Relaxed crystal structures

Ba2Pb(OH)6 (R-3), relaxed in r2SCAN+rVV10:
{"group": "R-3", "cell": {"a": 6.81, "c": 13.506}, "sites": [["Ba", "6c", 0, 0, 0.2797], ["Pb", "3a", 0, 0, 0], ["O", "18f", 0.0212, 0.3961, 0.2424], ["H", "18f", 0.0431, 0.5162, 0.1964]]}

Ba(OH)2·H2O (Pmc21), relaxed in r2SCAN+rVV10:
{"group": "Pmc2_1", "cell": {"a": 3.914, "b": 6.259, "c": 6.77}, "sites": [["Ba", "2a", 0, 0.1503, 0], ["O", "2b", 0.5, 0.0614, 0.7177], ["O", "2b", 0.5, 0.4717, 1.0337], ["O", "2a", 0, 0.2925, 0.3934], ["H", "2b", 0.5, 0.1917, 0.6408], ["H", "2b", 0.5, 0.4843, 0.1759], ["H", "4c", 0.2004, 0.3732, 0.4481]]}

Ba(OH)2·H2O (Pmc21), relaxed in r2SCAN:
{"group": "Pmc2_1", "cell": {"a": 3.913, "b": 6.319, "c": 6.882}, "sites": [["Ba", "2a", 0, 0.1471, 0], ["O", "2b", 0.5, 0.0628, 0.7168], ["O", "2b", 0.5, 0.4677, 0.0262], ["O", "2a", 0, 0.293, 0.3894], ["H", "2b", 0.5, 0.1927, 0.6428], ["H", "2b", 0.5, 0.4838, 0.1657], ["H", "4c", 0.1998, 0.3744, 0.4414]]}

Ba(OH)2·H2O (Pm), relaxed in r2SCAN+rVV10:
{"group": "Pm", "cell": {"a": 3.931, "b": 3.865, "c": 5.594, "beta": 104.7}, "sites": [["Ba", "1a", 0, 0, 0], ["O", "1b", 0.533, 0.5, 0.1052], ["O", "1b", 0.7657, 0.5, 0.652], ["O", "1a", 0.3054, 0, 0.5435], ["H", "1b", 0.5785, 0.5, 0.2839], ["H", "1b", -0.0515, 0.5, 0.5654], ["H", "2c", 0.4727, 0.2017, 0.5678]]}

Ba(OH)F·H2O (Pm), no spin, relaxed in r2SCAN+rVV10:
{"group": "Pm", "cell": {"a": 3.937, "b": 3.851, "c": 4.609, "beta": 93.84}, "sites": [["Ba", "1a", 0, 0, 0], ["F", "1b", 0.458, 0.5, -0.0491], ["O", "1b", 0.9312, 0.5, 0.441], ["O", "1a", 0.4907, 0, 0.4776], ["H", "1b", 0.1558, 0.5, 0.5388], ["H", "2c", 0.6453, 0.2076, 0.476]]}

Ba(OH)2·H2O (Pm), relaxed in r2SCAN+rVV10:
{"group": "Pm", "cell": {"a": 3.95, "b": 3.971, "c": 4.794, "beta": 93.96}, "sites": [["Ba", "1a", 0, 0, 0], ["O", "1b", 0.4706, 0.5, -0.0386], ["O", "1b", 0.9413, 0.5, 0.4407], ["O", "1a", 0.5157, 0, 0.4809], ["H", "1b", 0.4927, 0.5, 0.1631], ["H", "1b", 0.1504, 0.5, 0.558], ["H", "2c", 0.6711, 0.2014, 0.4859]]}

Ba(OH)2·H2O (Pm), relaxed in r2SCAN+rVV10:
{"group": "Pm", "cell": {"a": 4.11, "b": 3.944, "c": 5.337, "beta": 108.22}, "sites": [["Ba", "1a", 0, 0, 0], ["O", "1a", 0.2577, 0, 0.5548], ["O", "1b", 0.4988, 0.5, 0.0844], ["O", "1b", 0.6979, 0.5, 0.6404], ["H", "1b", 0.4795, 0.5, 0.8989], ["H", "1b", 0.7262, 0.5, 0.4666], ["H", "2c", 0.414, 0.2026, 0.572]]}

Ba(OH)2·H2O (Cm), relaxed in r2SCAN:
{"group": "Cm", "cell": {"a": 8.733, "b": 4.134, "c": 5.687, "beta": 115.31}, "sites": [["Ba", "2a", 0, 0, 0], ["O", "2a", 0.3485, 0, 0.139], ["O", "2a", 0.5966, 0, 0.7699], ["O", "2a", 0.1622, 0, 0.5268], ["H", "2a", 0.3909, 0, 0.3262], ["H", "2a", 0.6907, 0, 0.9398], ["H", "4b", 0.1388, 0.1909, 0.6133]]}

Ba(OH)2·2H2O (Cm), relaxed in r2SCAN+rVV10:
{"group": "Cm", "cell": {"a": 6.192, "b": 6.042, "c": 5.752, "beta": 106}, "sites": [["Ba", "2a", 0, 0, 0], ["O", "2a", 0.4156, 0, 0.9293], ["O", "2a", 0.6298, 0, 0.5972], ["O", "4b", 0.3164, 0.2579, 0.3266], ["H", "2a", 0.5103, 0, 0.0933], ["H", "2a", 0.5491, 0, 0.7271], ["H", "4b", 0.4365, 0.161, 0.4296], ["H", "4b", 0.2513, 0.3344, 0.4441]]}

Ba(OH)2·2H2O (Pm), relaxed in r2SCAN+rVV10:
{"group": "Pm", "cell": {"a": 4.575, "b": 4.152, "c": 5.551, "beta": 106.17}, "sites": [["Ba", "1a", 0, 0, 0], ["O", "1a", 0.4077, 0, 0.6685], ["O", "1b", 0.3132, 0.5, 0.3669], ["O", "1b", 0.6384, 0.5, 0.0549], ["O", "1b", 0.9183, 0.5, 0.637], ["H", "1b", 0.0275, 0.5, 0.5071], ["H", "1b", 0.4382, 0.5, 0.2426], ["H", "1b", 0.4964, 0.5, 0.8901], ["H", "1b", 0.7005, 0.5, 0.5442], ["H", "2c", 0.3766, 0.1895, 0.552]]}

Ba(OH)2·3H2O (Pm), relaxed in r2SCAN:
{"group": "Pm", "cell": {"a": 4.952, "b": 4.566, "c": 5.412, "beta": 112.37}, "sites": [["Ba", "1a", 0, 0, 0], ["O", "1a", 0.6262, 0, 0.286], ["O", "1b", 0.0793, 0.5, 0.3072], ["O", "1b", 0.6971, 0.5, 0.5611], ["O", "1b", 0.3782, 0.5, 0.9155], ["O", "1a", 0.3517, 0, 0.6716], ["H", "2c", 0.648, 0.1752, 0.4026], ["H", "1b", -0.0017, 0.5, 0.4472], ["H", "1b", 0.2936, 0.5, 0.3998], ["H", "1b", 0.6171, 0.5, 0.6999], ["H", "1b", 0.5139, 0.5, 0.0986], ["H", "2c", 0.3737, 0.1835, 0.7798]]}

Ba(OH)2·3H2O (Pm), relaxed in r2SCAN:
{"group": "Pm", "cell": {"a": 4.856, "b": 4.399, "c": 6.593, "beta": 103.56}, "sites": [["Ba", "1a", 0, 0, 0], ["O", "1a", 0.3073, 0, 0.6962], ["O", "1a", 0.5682, 0, 0.2108], ["O", "1b", 0.1079, 0.5, 0.258], ["O", "1b", 0.6513, 0.5, 0.8514], ["O", "1b", 0.6647, 0.5, 0.4182], ["H", "1b", 0.3056, 0.5, 0.3449], ["H", "1b", 0.5827, 0.5, 0.9775], ["H", "1b", 0.6857, 0.5, 0.5675], ["H", "1b", 0.9663, 0.5, 0.3478], ["H", "2c", 0.4302, 0.1807, 0.7271], ["H", "2c", 0.6075, 0.1833, 0.3066]]}

Ba(OH)2·3H2O (Pm), relaxed in r2SCAN+rVV10:
{"group": "Pm", "cell": {"a": 4.887, "b": 4.516, "c": 5.664, "beta": 112.13}, "sites": [["Ba", "1a", 0, 0, 0], ["O", "1a", 0.2824, 0, 0.656], ["O", "1a", 0.614, 0, 0.2544], ["O", "1b", 0.1667, 0.5, 0.2863], ["O", "1b", 0.5722, 0.5, 0.8805], ["O", "1b", 0.7666, 0.5, 0.4998], ["H", "1b", 0.3832, 0.5, 0.3838], ["H", "1b", 0.5967, 0.5, 1.0575], ["H", "1b", 0.7365, 0.5, 0.6604], ["H", "1b", 1.0642, 0.5, 0.4086], ["H", "2c", 0.3927, 0.1814, 0.7395], ["H", "2c", 0.6802, 0.1796, 0.3673]]}

BaPb(OH)6 (P3), relaxed in r2SCAN:
{"group": "P3", "cell": {"a": 6.333, "c": 4.638}, "sites": [["Pb", "1a", 0, 0, 0], ["Ba", "1b", "1/3", "2/3", 0.3527], ["O", "3d", 0.2781, 0.315, 0.7552], ["O", "3d", 0.7511, 0.682, 0.2476], ["H", "3d", 0.419, 0.3429, 0.8674], ["H", "3d", 0.8383, 0.68, 0.4204]]}

Ba2(OH)4·3H2O (Pm), relaxed in r2SCAN+rVV10:
{"group": "Pm", "cell": {"a": 4.34, "b": 4.039, "c": 10.544, "beta": 89.07}, "sites": [["Ba", "1a", 0, 0, 0], ["Ba", "1a", 0.6644, 0, 0.5272], ["O", "1b", 0.6011, 0.5, 0.027], ["O", "1b", 0.1726, 0.5, 0.1981], ["O", "1a", 0.1724, 0, 0.3549], ["O", "1b", 0.675, 0.5, 0.3438], ["O", "1a", 0.582, 0, 0.7912], ["O", "1b", 0.1682, 0.5, 0.5662], ["O", "1b", 0.199, 0.5, 0.8309], ["H", "1b", 0.5019, 0.5, 0.9452], ["H", "1b", 0.3446, 0.5, 0.1324], ["H", "2c", 0.1767, 0.1908, 0.2943], ["H", "1b", 0.8418, 0.5, 0.2791], ["H", "1b", 0.4857, 0.5, 0.2926], ["H", "2c", 0.4416, 0.1983, 0.7999], ["H", "1b", 0.1516, 0.5, 0.4752], ["H", "1b", 0.1212, 0.5, 0.745]]}

Ba2(OH)4·3H2O (Pm), relaxed in r2SCAN+rVV10:
{"group": "Pm", "cell": {"a": 4.244, "b": 3.996, "c": 11.078, "beta": 90.36}, "sites": [["Ba", "1a", 0, 0, 0], ["Ba", "1a", 0.6803, 0, 0.5044], ["O", "1b", 0.5881, 0.5, 0.0115], ["O", "1b", 0.1631, 0.5, 0.181], ["O", "1a", 0.1747, 0, 0.341], ["O", "1b", 0.6751, 0.5, 0.33], ["O", "1a", 0.5591, 0, 0.7734], ["O", "1b", 0.182, 0.5, 0.5535], ["O", "1b", 0.1615, 0.5, 0.827], ["H", "1b", 0.4724, 0.5, 0.936], ["H", "1b", 0.3414, 0.5, 0.1229], ["H", "2c", 0.1745, 0.1911, 0.2843], ["H", "1b", 0.8419, 0.5, 0.2694], ["H", "1b", 0.4808, 0.5, 0.2813], ["H", "2c", 0.4123, 0.1936, 0.7816], ["H", "1b", 0.2021, 0.5, 0.6404], ["H", "1b", 0.965, 0.5, 0.783]]}

Ba2(OH)4·3H2O (Pm), relaxed in r2SCAN+rVV10:
{"group": "Pm", "cell": {"a": 7.487, "b": 3.94, "c": 6.428, "beta": 80.86}, "sites": [["Ba", "1a", 0.988, 0, 0.061], ["Ba", "1a", 0.5367, 0, 0.8249], ["O", "1b", 0.8919, 0.5, 0.3647], ["O", "1a", 0.2104, 0, 0.3603], ["O", "1a", 0.621, 0, 0.2272], ["O", "1b", 0.2812, 0.5, 0.9823], ["O", "1b", 0.7882, 0.5, 0.8873], ["O", "1b", 0.1301, 0.5, 0.6255], ["O", "1b", 0.5334, 0.5, 0.5158], ["H", "1b", -0.0361, 0.5, 0.4803], ["H", "1b", 0.7636, 0.5, 0.4268], ["H", "2c", 0.1865, 0.1942, 0.4609], ["H", "2c", 0.5793, 0.1961, 0.3193], ["H", "1b", 0.293, 0.5, 0.1297], ["H", "1b", 0.8895, 0.5, 0.7714], ["H", "1b", 0.1856, 0.5, 0.7521], ["H", "1b", 0.404, 0.5, 0.5136]]}
